Relaxed structures from a DFT study of these cases:
- a Ga vacancy with added 3 H near the interface of amorphous HfO2 on amorphous InGa3Zn2O8
- a Ga vacancy near the interface of amorphous HfO2 on amorphous InGa3Zn2O8

They can include metastable forms and reference structures, such as a clean host or a free molecule. Learned potentials proposed many of the starting structures, and made any amorphous part.

A periodic cell (Ga29H3Hf40In10O160Zn20), relaxed in r2SCAN:
262
Lattice="11 0 0 0 11 0 0 0 25.96" pbc="T T T"
O 6.385 8.392 0.038
O 1.222 1.253 0.196
Ga 1.889 9.24 0.455
Ga 0.867 4.443 0.616
O 4.33 10.942 0.631
O 4.592 5.703 0.699
O 0.724 7.84 0.704
In 9.373 2.521 0.924
O 3.537 8.399 0.877
Zn 4.666 1.879 0.983
O 10.36 5.649 0.959
O 7.785 9.967 1.42
O 7.253 5.845 1.701
In 9.883 9.844 1.745
Zn 7.07 0.761 1.798
O 1.959 5.477 1.777
Zn 7.191 7.946 1.806
O 1.113 10.222 1.817
Ga 1.199 1.273 2.029
O 10.198 0.967 2.118
O 6.174 2.586 2.072
Zn 5.791 4.555 2.076
Ga 4.516 9.702 2.07
O 0.725 3.226 2.209
Ga 0.562 6.712 2.246
O 9.213 7.703 2.216
O 3.136 1.936 2.259
In 3.527 6.751 2.437
Ga 8.956 5.534 2.533
O 8.873 3.664 2.558
Zn 2.792 3.773 2.722
O 5.31 8.016 2.787
O 5.672 10.946 3.039
O 1.708 7.78 3.185
O 4.34 4.885 3.356
O 3.328 9.982 3.462
Zn 7.5 2.811 3.605
O 10.654 5.738 3.565
Ga 1.471 9.6 3.612
Zn 3.927 0.854 3.665
O 8.071 0.921 3.87
Ga 0.32 4.056 3.891
O 10.323 9.653 3.88
O 1.222 0.739 3.983
In 10.091 0.799 4.346
O 8.219 6.01 4.252
In 9.166 7.891 4.39
Ga 6.897 10.628 4.406
O 7.235 8.837 4.513
O 2.057 4.139 4.59
Ga 5.571 7.874 4.628
O 3.616 6.918 4.788
O 10.363 2.867 4.933
O 6.519 3.639 4.967
Ga 3.584 5.08 5.111
O 1.591 9.359 5.492
O 3.957 1.254 5.562
Ga 7.276 5.167 5.559
O 6.037 6.513 5.754
Ga 2.906 8.191 5.898
In 1.809 0.961 5.969
Zn 5.189 2.739 6.044
O 6.375 0.119 6.062
O 4.693 8.88 6.139
O 9.794 7.798 6.35
O 10.672 0.21 6.482
Zn 0.012 9.24 6.639
Ga 10.551 3.283 6.726
O 4.147 4.369 6.705
Ga 4.619 10.728 6.705
O 10.817 5.065 6.878
O 1.159 2.478 7.216
O 8.135 5.018 7.216
Zn 6.064 7.582 7.309
O 2.846 10.783 7.345
Ga 9.396 6.375 7.48
O 2.295 7.424 7.465
O 6.252 2.35 7.574
O 9.267 2.342 7.658
Ga 6.977 0.586 7.802
Zn 1.168 5.84 7.925
O 8.424 10.382 8.077
Ga 9.898 0.629 8.161
O 7.694 7.454 8.357
O 5.375 10.757 8.432
Ga 4.435 4.555 8.553
O 4.921 6.627 8.573
O 0.502 9.568 8.616
In 7.752 3.444 8.716
Zn 1.882 2.402 8.909
O 10.61 6.656 8.871
Ga 2.217 10.252 8.927
Ga 3.321 7.335 8.989
O 3.751 2.925 9.196
Zn 5.27 1.714 9.326
Ga 7.91 9.059 9.256
O 2.629 5.593 9.368
O 7.279 1.399 9.544
O 6.072 4.494 9.486
Ga 10.926 8.206 9.706
O 3.411 9.039 9.741
O 2.022 0.668 10.038
O 10.056 0.809 9.963
In 6.433 6.511 10.117
O 6.414 8.854 10.3
O 9.291 8.553 10.506
O 1.364 3.16 10.611
H 2.187 8.514 10.612
O 8.814 3.237 10.68
Ga 4.963 9.985 10.67
O 1.405 7.939 10.836
O 4.8 0.797 10.964
Ga 8.396 1.302 10.979
Ga 2.003 4.909 11.016
O 8.151 5.912 11.115
Zn 0.491 0.323 11.181
H 8.914 9.937 11.312
In 3.219 2.06 11.397
O 0.356 5.392 11.658
In 10.584 3.376 11.766
O 3.504 4.149 11.8
O 5.124 6.709 11.76
O 8.441 10.602 11.843
Ga 8.811 7.368 11.911
Zn 7.892 4.177 12.194
O 4.56 9.485 12.419
O 0.246 9.827 12.376
O 7.466 1.834 12.524
Ga 4.761 5.161 12.611
O 10.749 1.47 12.657
Ga 1.183 8.297 12.734
O 2.575 0.995 13.064
O 6.261 4.257 13.119
O 2.132 6.643 13.077
O 10.399 7.393 13.11
Zn 5.784 8.13 13.052
O 7.719 7.85 13.27
Zn 9.796 10.791 13.272
O 1.145 3.636 13.527
O 9.482 4.441 13.505
Zn 3.473 10.32 13.705
Hf 0.44 5.455 13.78
H 10.08 7.936 13.85
Hf 6.902 1.2 14.243
Hf 1.174 1.787 14.261
O 1.999 8.765 14.357
O 4.337 5.353 14.464
O 8.521 0.054 14.757
O 5.091 2.163 14.808
Zn 8.22 6.836 14.817
Hf 3.216 7.036 14.848
O 4.997 8.072 14.912
Hf 5.812 4.079 15.138
O 0.365 0.046 15.261
O 10.351 2.391 15.289
O 7.604 2.75 15.273
O 1.698 5.702 15.398
O 5.827 10.746 15.372
O 10.123 5.916 15.477
O 3.127 10.639 15.596
Hf 9.194 4.06 15.689
O 7.286 5.386 15.651
O 2.42 2.334 15.788
Hf 9.668 0.78 16.192
O 7.922 8.131 16.167
Hf 4.356 1.019 16.301
Hf 1.416 9.579 16.286
Hf 6.1 9.003 16.475
O 2.641 7.76 16.706
O 10.918 8.101 16.7
O 0.035 4.04 17.038
O 5.423 4.067 17.117
Hf 0.687 6.237 17.061
Hf 1.843 3.116 17.507
O 8.472 4.348 17.58
O 5.451 7.277 17.561
O 10.262 10.377 17.562
O 5.89 1.272 17.665
Hf 6.81 5.711 17.841
Hf 9.121 8.556 17.791
O 9.335 1.802 17.917
O 7.533 9.879 17.9
O 2.247 5.03 18.042
O 4.926 9.796 18.01
O 2.197 10.143 17.983
O 3.485 1.973 18.085
Hf 3.646 8.16 18.501
O 0.902 1.705 18.58
O 8.223 6.92 18.668
Hf 9.963 3.658 18.842
Hf 5.331 2.915 18.862
O 10.717 5.791 18.85
O 1.628 7.602 19.064
Hf 6.441 0.022 19.302
Hf 10.103 0.444 19.306
Hf 2.707 0.472 19.459
O 6.064 4.862 19.467
O 10.12 8.477 19.587
O 6.957 2.145 19.836
O 3.83 6.567 19.77
Hf 1.766 5.708 19.96
O 4.67 0.95 20.079
O 0.778 3.883 20.127
O 8.784 4.559 20.165
O 3.256 9.486 20.165
O 8.398 10.844 20.204
O 0.785 10.822 20.28
Hf 9.464 6.502 20.432
O 9.811 2.154 20.48
O 4.21 3.472 20.462
Hf 0.943 8.794 20.621
O 6.181 9.752 20.985
O 2.377 1.682 21.14
Hf 4.745 5.34 21.227
O 0.387 6.773 21.282
O 8.087 7.679 21.331
Hf 7.688 3.27 21.355
Hf 0.551 2.35 21.491
O 2.634 5.54 21.765
Hf 4.396 9.017 21.896
Hf 8.15 9.62 21.869
Hf 4.242 2.021 22.024
O 6.644 4.868 22.01
O 10.306 9.46 21.972
O 5.36 7.168 22.066
O 2.305 8.377 22.174
O 9.127 5.602 22.398
O 6.248 2.122 22.5
O 4.19 10.938 22.505
O 4.267 3.999 22.927
Hf 7.303 6.629 22.948
O 0.439 3.552 23.021
O 8.661 2.824 23.052
Hf 1.631 6.689 23.136
O 0.467 0.941 23.18
O 8.742 10.753 23.544
O 7.356 8.639 23.566
Hf 10.753 10.133 23.779
O 0.3 8.141 23.942
O 3.261 1.724 23.969
Hf 9.687 4.414 23.955
O 4.397 8.913 24.013
Hf 7.051 2.134 24.413
O 0.278 5.732 24.444
O 3.182 6.382 24.39
O 5.892 5.928 24.475
Hf 3.922 10.835 24.541
O 6.091 0.245 24.605
Hf 1.367 2.227 24.557
O 8.583 6.323 24.71
Hf 4.144 4.494 24.828
O 1.964 10.09 24.805
Hf 7.562 9.964 25.2
O 8.143 3.735 25.325
Hf 4.751 7.44 25.341
O 5.416 2.963 25.378
Hf 10.266 7.249 25.413
O 10.726 3.307 25.506
O 2.35 3.853 25.502
O 9.68 9.362 25.541
Zn 7.231 5.373 25.825
O 8.079 1.113 25.933

A periodic cell (Ga29H3Hf40In10O160Zn20, charge +3, net moment 1 μB), relaxed in HSE06:
262
Lattice="11 0 0 0 11 0 0 0 25.96" pbc="T T T"
O 8.313 1.46 0.05
Ga 0.919 4.935 0.135
O 0.79 1.463 0.516
Ga 1.951 9.431 0.637
O 4.627 5.735 0.722
O 4.581 10.953 0.727
Zn 5.04 1.872 0.886
O 10.405 5.95 0.94
O 3.502 8.409 0.86
O 0.415 8.361 0.98
In 9.906 2.487 1.129
O 7.971 9.869 1.245
O 1.948 5.769 1.502
Zn 7.624 0.724 1.727
O 7.357 5.881 1.7
Zn 7.232 7.972 1.753
Zn 2.842 4.003 1.984
Zn 5.831 4.679 2.026
In 9.983 9.763 1.989
O 3.428 2.118 2.054
O 1.39 10.482 2.081
Ga 1.688 1.411 2.185
Ga 0.668 6.929 2.282
Ga 4.855 9.982 2.275
O 6.186 2.787 2.429
O 9.605 0.854 2.477
O 0.999 3.255 2.495
In 3.658 6.899 2.453
O 9.134 7.772 2.477
O 9.081 3.764 2.571
Ga 9.076 5.666 2.573
O 5.467 8.212 2.865
O 6.191 0.221 3.011
O 4.194 4.906 3.19
O 1.948 7.963 3.193
Zn 4.78 1.775 3.533
O 10.81 5.884 3.547
Zn 7.737 3.009 3.716
Ga 2.013 9.826 3.75
O 3.767 10.386 3.667
Ga 0.503 4.245 3.98
O 1.421 0.954 4.082
O 10.289 9.74 4.163
O 8.355 6.024 4.361
In 10.313 0.906 4.515
In 9.057 8.008 4.568
Ga 6.997 10.875 4.63
O 3.937 6.875 4.763
Ga 5.672 7.95 4.757
O 7.231 9.091 4.836
O 8.254 1.242 4.934
O 4.047 2.754 5.041
Ga 3.748 4.87 5.003
O 10.584 3.085 5.096
O 1.933 4.604 5.171
O 7.063 3.595 5.465
O 1.88 9.371 5.552
In 2.254 1.895 5.704
Ga 7.532 5.334 5.814
O 5.963 0.718 5.913
Ga 3.012 8.007 5.88
O 6.311 6.687 5.955
O 4.75 8.872 6.259
Zn 0.099 9.441 6.318
Zn 5.387 3.099 6.434
O 9.949 7.88 6.417
O 10.996 0.461 6.509
Ga 7.736 1.722 6.731
Ga 4.806 10.633 6.832
Ga 10.694 3.468 6.887
O 4.208 4.641 6.921
O 3.177 0.486 6.998
Zn 1.964 5.165 7.192
O 1.435 2.88 7.326
O 2.295 7.128 7.279
O 8.339 5.411 7.495
O 8.354 0.069 7.575
O 9.299 2.545 7.641
O 0.023 5.14 7.57
Ga 9.833 6.505 7.575
Zn 5.961 7.642 7.557
O 6.614 2.6 7.948
Ga 10.04 0.752 8.051
Ga 2.189 10.589 8.28
O 0.565 9.751 8.382
O 5.607 10.738 8.498
O 7.413 8.288 8.745
Ga 4.487 4.807 8.84
Ga 7.34 10.123 8.811
O 4.811 6.894 8.932
O 3.375 9.289 8.873
Zn 2.321 2.491 8.966
Ga 3.036 7.382 8.951
Zn 5.443 1.62 9.139
H 9.051 7.996 9.122
In 7.916 4.088 9.2
O 2.675 5.346 9.217
O 9.976 7.607 9.219
O 4.103 2.994 9.477
O 2.396 0.68 9.725
O 6.082 4.87 9.703
O 10.462 0.927 9.781
Ga 0.435 8.714 9.84
H 0.173 3.282 10.25
In 6.538 6.945 10.34
O 1.794 7.569 10.32
O 1.12 3.256 10.427
O 8.383 5.832 10.438
Ga 4.12 10.076 10.4
O 7.872 10.922 10.383
O 8.511 2.901 10.797
O 5.014 0.787 10.907
Ga 1.888 4.948 10.865
O 5.652 9.129 10.969
Zn 1.1 1.04 11.117
Ga 9.125 1.189 11.093
In 9.818 6.812 11.413
O 8.262 8.372 11.682
O 0.079 8.732 11.693
Ga 6.511 10.796 11.666
In 4.121 2.521 11.778
O 3.374 4.45 11.8
O 2.911 9.717 11.781
O 0.528 5.678 11.894
O 6.014 6.598 12.304
Ga 1.985 8.195 12.258
O 10.571 0.813 12.367
O 8.323 9.334 12.544
O 2.528 1.393 12.647
Zn 7.714 3.256 12.575
O 7.476 1.12 12.683
Ga 4.718 5.376 12.675
O 3.364 7.014 12.753
O 5.713 3.613 12.857
Zn 5.296 8.339 12.928
Zn 10.258 10.009 13.014
O 5.468 10.431 13.205
Zn 3.515 10.734 13.314
O 0.876 3.293 13.53
O 9.767 6.934 13.545
O 9.097 4.174 13.675
Hf 0.037 4.97 13.789
H 10.353 7.574 13.971
Hf 1.05 1.486 14.212
O 1.693 8.322 14.196
Hf 6.501 0.666 14.525
O 4.33 5.196 14.529
Zn 8.335 6.421 14.842
Hf 3.239 6.932 14.821
O 10.953 10.493 14.822
O 5.002 7.971 14.854
O 4.782 1.869 14.957
O 2.553 10.791 14.97
O 1.498 5.675 15.085
O 10.182 1.961 15.168
O 7.339 2.451 15.181
Hf 5.621 3.751 15.159
O 7.983 10.559 15.168
O 7.169 5.049 15.587
O 9.974 5.422 15.63
O 5.315 10.448 15.747
O 2.109 2.112 15.827
Hf 8.959 3.592 15.751
Hf 1.341 9.371 16.042
Hf 9.482 0.352 16.092
O 7.9 7.776 16.094
Hf 3.879 0.697 16.421
Hf 6.128 8.735 16.492
O 2.703 7.835 16.61
O 10.888 7.819 16.588
Hf 0.512 5.905 16.897
O 10.913 3.708 17.045
O 5.332 3.888 17.113
O 5.393 7.011 17.425
O 10.461 10.152 17.413
O 2.506 10.419 17.52
Hf 1.73 2.959 17.551
O 8.336 4.054 17.64
O 5.669 1.048 17.674
Hf 9.139 8.303 17.706
O 9.288 1.536 17.768
Hf 6.764 5.481 17.774
O 7.656 9.705 17.793
O 2.118 4.931 17.88
O 3.389 1.931 18.126
O 5.135 9.391 18.24
Hf 3.689 7.938 18.463
O 0.846 1.548 18.639
O 8.194 6.719 18.611
Hf 5.271 2.725 18.849
O 10.684 5.635 18.804
Hf 9.9 3.46 18.856
O 1.661 7.528 19.027
Hf 10.113 0.278 19.179
Hf 6.41 10.837 19.201
Hf 2.666 0.366 19.453
O 6.091 4.66 19.458
O 10.102 8.316 19.51
O 3.805 6.301 19.614
O 6.926 1.999 19.801
Hf 1.728 5.604 19.866
O 4.608 0.847 20.087
O 0.792 3.754 20.094
O 3.217 9.387 20.056
O 0.797 10.605 20.139
O 8.39 10.7 20.084
O 8.845 4.423 20.239
O 9.868 1.955 20.4
Hf 9.43 6.412 20.394
O 4.194 3.361 20.471
Hf 0.935 8.647 20.562
O 6.153 9.729 20.971
O 2.326 1.539 21.182
Hf 4.728 5.254 21.175
O 0.388 6.671 21.244
Hf 7.562 3.206 21.289
O 8.04 7.616 21.261
Hf 0.541 2.282 21.511
O 2.631 5.509 21.686
Hf 8.101 9.571 21.765
Hf 4.393 9.02 21.877
O 10.275 9.348 21.92
Hf 4.229 1.96 22.027
O 6.628 4.865 21.98
O 5.269 7.141 21.976
O 2.335 8.346 22.108
O 9.133 5.661 22.422
O 6.241 2.131 22.542
O 4.229 10.935 22.573
O 8.766 2.784 22.887
O 4.254 3.956 22.901
Hf 7.256 6.627 22.91
O 0.562 3.465 23.096
Hf 1.715 6.695 23.065
O 0.457 0.932 23.287
O 7.191 8.657 23.436
O 8.675 10.753 23.411
Hf 10.667 10.121 23.669
Hf 9.732 4.37 23.814
O 0.531 8.241 24.022
O 4.33 8.918 24.016
O 3.279 1.736 24.087
Hf 7.249 2.183 24.391
O 3.193 6.307 24.372
O 0.355 5.801 24.455
O 5.87 5.948 24.461
Hf 4.06 10.858 24.609
O 6.227 0.312 24.709
Hf 1.371 2.153 24.698
O 8.587 6.656 24.681
Hf 4.257 4.472 24.767
O 8.11 3.986 24.959
Hf 7.569 9.837 25.079
O 2.1 10.435 25.095
O 9.626 9.372 25.308
O 5.59 3.029 25.403
Hf 10.286 7.404 25.37
Hf 4.685 7.458 25.355
O 10.771 3.53 25.516
O 2.437 3.839 25.593
Zn 7.351 5.545 25.779
O 6.367 8.351 25.956

A periodic cell (Ga29H3Hf40In10O160Zn20, charge +3, net moment 1 μB), relaxed in HSE06:
262
Lattice="11 0 0 0 11 0 0 0 25.96" pbc="T T T"
O 8.303 1.465 0.035
O 6.348 8.404 0.009
Ga 0.899 4.946 0.142
O 0.771 1.453 0.487
Ga 1.929 9.441 0.627
O 4.608 5.765 0.728
O 4.522 10.982 0.703
Zn 5.006 1.885 0.869
O 10.384 5.947 0.942
O 3.515 8.473 0.907
O 0.429 8.341 0.976
In 9.889 2.503 1.122
O 7.949 9.897 1.256
O 1.928 5.773 1.518
Zn 7.583 0.76 1.726
O 7.328 5.892 1.704
Zn 7.217 7.992 1.754
In 9.969 9.787 1.942
O 3.391 2.116 2.049
Zn 2.809 3.993 1.978
Zn 5.823 4.665 2.023
O 1.335 10.487 2.064
Ga 1.651 1.408 2.168
Ga 4.761 9.938 2.217
Ga 0.644 6.933 2.295
O 6.188 2.761 2.414
O 0.937 3.243 2.447
O 9.128 7.78 2.45
O 9.571 0.878 2.462
In 3.626 6.888 2.451
O 9.054 3.784 2.564
Ga 9.052 5.684 2.562
O 5.428 8.19 2.856
O 6.123 0.183 2.966
O 4.18 4.883 3.163
O 1.915 7.969 3.213
Zn 4.758 1.716 3.499
O 10.792 5.879 3.554
O 3.707 10.384 3.628
Zn 7.727 3.018 3.728
Ga 1.946 9.842 3.751
Ga 0.425 4.208 3.943
O 1.382 0.966 4.075
O 10.288 9.747 4.113
O 8.342 6.06 4.35
In 10.267 0.894 4.499
In 9.066 8.028 4.549
Ga 6.94 10.825 4.567
O 3.857 6.836 4.738
Ga 5.637 7.924 4.726
O 7.203 9.053 4.808
O 8.188 1.201 4.9
O 4.076 2.727 5.004
O 10.462 3.061 5.039
Ga 3.716 4.855 4.966
O 1.912 4.438 5.109
O 7.061 3.631 5.472
In 2.25 1.966 5.65
O 1.826 9.385 5.556
Ga 7.543 5.372 5.809
Ga 2.925 7.983 5.832
O 5.928 0.653 5.882
O 6.224 6.631 5.909
O 4.674 8.842 6.2
Zn 5.37 3.141 6.393
O 9.909 7.926 6.422
Zn 0.058 9.464 6.354
O 10.868 0.458 6.518
Ga 7.635 1.583 6.693
Ga 10.578 3.435 6.829
Ga 4.717 10.602 6.783
O 4.137 4.638 6.874
O 3.112 0.501 6.969
Zn 1.899 5.124 7.149
O 2.213 7.1 7.237
O 1.305 2.834 7.268
O 10.962 5.126 7.373
O 8.333 5.481 7.512
Zn 5.82 7.593 7.492
O 9.173 2.543 7.642
Ga 9.895 6.582 7.622
O 8.277 10.994 7.571
O 6.54 2.517 7.902
Ga 9.94 0.702 8.076
Ga 2.125 10.609 8.263
O 0.494 9.777 8.409
O 5.526 10.695 8.443
O 7.192 8.212 8.713
Ga 4.414 4.789 8.805
O 3.294 9.274 8.825
Ga 7.242 10.028 8.783
Zn 2.154 2.509 8.898
In 7.787 3.974 8.939
O 4.698 6.835 8.896
Ga 2.943 7.342 8.918
Zn 5.316 1.538 9.071
O 2.581 5.306 9.179
O 4.032 2.956 9.28
O 10.23 7.333 9.311
O 6.079 4.874 9.591
H 8.623 6.361 9.585
O 2.295 0.67 9.74
O 10.259 0.914 9.818
Ga 0.446 8.627 9.803
In 6.35 7.031 10.309
O 7.684 10.962 10.317
O 8.371 5.864 10.377
O 1.867 7.588 10.381
Ga 3.996 10.047 10.378
O 1.47 3.08 10.631
O 8.601 2.997 10.782
O 4.843 0.788 10.868
H 9.47 3.409 10.873
Ga 1.894 4.868 10.873
O 5.553 9.127 10.956
Zn 0.86 1.167 11.052
Ga 8.971 1.05 11.206
In 3.522 2.421 11.413
In 9.906 6.893 11.417
O 8.268 8.371 11.62
Ga 6.354 10.837 11.609
O 3.519 4.468 11.723
O 0.117 8.741 11.707
O 2.931 9.698 11.839
O 0.519 5.607 11.886
O 6.017 6.614 12.27
Ga 1.998 8.193 12.288
O 10.443 0.803 12.395
O 8.344 9.338 12.476
O 7.48 1.173 12.566
O 2.394 1.268 12.711
Ga 4.834 5.287 12.715
Zn 7.731 3.24 12.777
O 3.38 7.026 12.794
Zn 5.23 8.323 12.924
Zn 10.297 9.984 13.043
O 5.921 3.764 13.058
O 5.472 10.466 13.198
Zn 3.51 10.733 13.351
O 9.783 6.924 13.546
O 0.924 3.278 13.606
O 9.179 4.143 13.686
Hf 0.087 4.958 13.809
H 10.374 7.556 13.98
O 1.687 8.319 14.236
Hf 1.062 1.46 14.292
Hf 6.506 0.671 14.517
O 4.336 5.194 14.568
Hf 3.264 6.924 14.837
O 10.979 10.495 14.85
Zn 8.371 6.42 14.877
O 5.035 7.984 14.867
O 4.821 1.88 15.016
O 2.596 10.766 15.036
O 1.528 5.679 15.112
O 8.021 10.575 15.08
O 10.193 1.945 15.219
O 7.395 2.437 15.178
Hf 5.656 3.762 15.177
O 7.226 5.045 15.644
O 10.005 5.416 15.644
Hf 9.001 3.588 15.805
O 5.378 10.466 15.754
O 2.147 2.094 15.876
Hf 9.473 0.331 16.116
O 7.946 7.797 16.101
Hf 1.37 9.363 16.077
Hf 3.918 0.697 16.456
Hf 6.166 8.731 16.491
O 2.74 7.837 16.637
O 10.912 7.81 16.621
Hf 0.538 5.899 16.919
O 10.943 3.708 17.073
O 5.384 3.916 17.176
O 5.441 7.013 17.443
O 10.506 10.151 17.424
Hf 1.764 2.962 17.591
O 2.555 10.407 17.569
O 5.699 1.054 17.698
O 8.375 4.052 17.688
Hf 9.176 8.309 17.726
O 9.312 1.531 17.788
Hf 6.788 5.469 17.817
O 7.723 9.758 17.754
O 2.147 4.941 17.899
O 3.423 1.936 18.154
O 5.193 9.391 18.245
Hf 3.73 7.947 18.48
O 8.224 6.733 18.636
O 0.879 1.541 18.655
O 10.714 5.647 18.83
Hf 5.301 2.728 18.875
Hf 9.938 3.46 18.892
O 1.701 7.543 19.059
Hf 10.15 0.274 19.189
Hf 6.452 10.848 19.213
Hf 2.705 0.363 19.474
O 6.177 4.634 19.535
O 10.13 8.333 19.534
O 3.846 6.296 19.621
O 6.96 1.998 19.816
Hf 1.756 5.617 19.88
O 4.642 0.859 20.107
O 0.838 3.752 20.09
O 3.273 9.389 20.079
O 8.421 10.7 20.09
O 0.836 10.61 20.159
O 8.906 4.43 20.293
O 9.911 1.946 20.41
Hf 9.452 6.432 20.421
O 4.219 3.38 20.49
Hf 0.955 8.659 20.588
O 6.182 9.749 20.982
O 2.355 1.546 21.194
Hf 4.74 5.272 21.211
Hf 7.538 3.258 21.282
O 0.404 6.679 21.265
O 8.064 7.645 21.284
Hf 0.571 2.282 21.515
O 2.651 5.537 21.704
Hf 8.129 9.6 21.786
Hf 4.42 9.04 21.886
O 10.301 9.376 21.945
Hf 4.241 1.976 22.043
O 6.632 4.9 22.037
O 5.286 7.164 21.987
O 2.345 8.366 22.132
O 6.244 2.156 22.547
O 9.14 5.709 22.464
O 4.247 10.953 22.58
O 8.753 2.81 22.877
O 4.252 3.975 22.924
Hf 7.263 6.671 22.936
O 0.571 3.486 23.089
Hf 1.712 6.716 23.082
O 0.47 0.956 23.281
O 7.184 8.705 23.447
O 8.702 10.772 23.438
Hf 10.7 10.143 23.702
Hf 9.739 4.365 23.8
O 0.517 8.245 24.03
O 4.321 8.929 24.026
O 3.274 1.746 24.099
Hf 7.239 2.216 24.394
O 3.183 6.334 24.397
O 0.344 5.814 24.467
O 5.862 5.984 24.48
Hf 4.037 10.866 24.607
O 6.216 0.342 24.718
Hf 1.367 2.179 24.696
O 8.547 6.734 24.718
Hf 4.248 4.506 24.787
O 8.121 4.011 24.966
Hf 7.577 9.884 25.092
O 2.059 10.413 25.062
O 5.587 3.068 25.418
Hf 10.273 7.418 25.384
Hf 4.689 7.484 25.373
O 9.653 9.417 25.359
O 10.766 3.537 25.509
O 2.43 3.857 25.608
Zn 7.35 5.56 25.784
